Relaxed crystal structures

P3N5 (C2/c), relaxed in r2SCAN:
{"group": "C2/c", "cell": {"a": 8.132, "b": 5.862, "c": 9.183, "beta": 115.73}, "sites": [["P", "4e", 0, 0.4825, 0.25], ["P", "8f", 0.134, 0.2041, 0.0551], ["N", "4a", 0, 0, 0], ["N", "8f", 0.1315, 0.3612, 0.1914], ["N", "8f", 0.1448, 0.3554, 0.9001]]}

InHf2O4N (Cmcm), relaxed in r2SCAN:
{"group": "Cmcm", "cell": {"a": 3.948, "b": 10.455, "c": 10.956}, "sites": [["In", "4c", 0, 0.1829, 0.25], ["Hf", "8f", 0, 0.1389, 0.5699], ["N", "4c", 0, 0.7768, 0.25], ["O", "8f", 0, 0.0472, 0.1082], ["O", "8f", 0, 0.3095, 0.0537]]}

Ge3O3N2 (Cmc21), relaxed in r2SCAN:
{"group": "Cmc2_1", "cell": {"a": 3.655, "b": 9.577, "c": 9.605}, "sites": [["Ge", "4a", 0, 0.1368, 0], ["Ge", "4a", 0, 0.1431, 0.3632], ["Ge", "4a", 0, 0.1847, 0.6913], ["O", "4a", 0, 0.0411, 0.8185], ["O", "4a", 0, 0.0568, 0.5462], ["O", "4a", 0, 0.3352, 0.5013], ["N", "4a", 0, 0.2412, 0.1767], ["N", "4a", 0, 0.2977, 0.8686]]}

ScZr2N3F2 (Cmcm), relaxed in r2SCAN:
{"group": "Cmcm", "cell": {"a": 4.198, "b": 10.605, "c": 10.612}, "sites": [["Sc", "4c", 0, 0.1995, 0.25], ["Zr", "8f", 0, 0.1628, 0.5727], ["N", "4c", 0, 0.7527, 0.25], ["F", "8f", 0, 0.038, 0.1162], ["N", "8f", 0, 0.2982, 0.0736]]}

Hf3ON3Cl (R-3m), relaxed in r2SCAN:
{"group": "R-3m", "cell": {"a": 3.528, "c": 62.087}, "sites": [["Hf", "6c", 0, 0, 0.3543], ["Hf", "6c", 0, 0, 0.7347], ["Hf", "6c", 0, 0, 0.4436], ["N", "6c", 0, 0, 0.6805], ["N", "6c", 0, 0, 0.4086], ["N", "6c", 0, 0, 0.7696], ["O", "6c", 0, 0, 0.0445], ["Cl", "6c", 0, 0, 0.1397]]}

Ge3O3N2 (Pbam), relaxed in r2SCAN:
{"group": "Pbam", "cell": {"a": 7.581, "b": 7.869, "c": 3.068}, "sites": [["Ge", "2a", 0, 0, 0], ["Ge", "4h", 0.1407, 0.3264, 0.5], ["O", "2d", 0, 0.5, 0.5], ["O", "4h", 0.1409, 0.9198, 0.5], ["N", "4g", 0.1271, 0.2061, 0]]}

Hf2ZrO3N2 (Cmcm), relaxed in r2SCAN:
{"group": "Cmcm", "cell": {"a": 4.044, "b": 10.522, "c": 10.582}, "sites": [["Zr", "4c", 0, 0.1938, 0.25], ["Hf", "8f", 0, 0.1434, 0.5569], ["O", "4c", 0, 0.7575, 0.25], ["O", "8f", 0, 0.0437, 0.1154], ["N", "8f", 0, 0.3013, 0.0777]]}
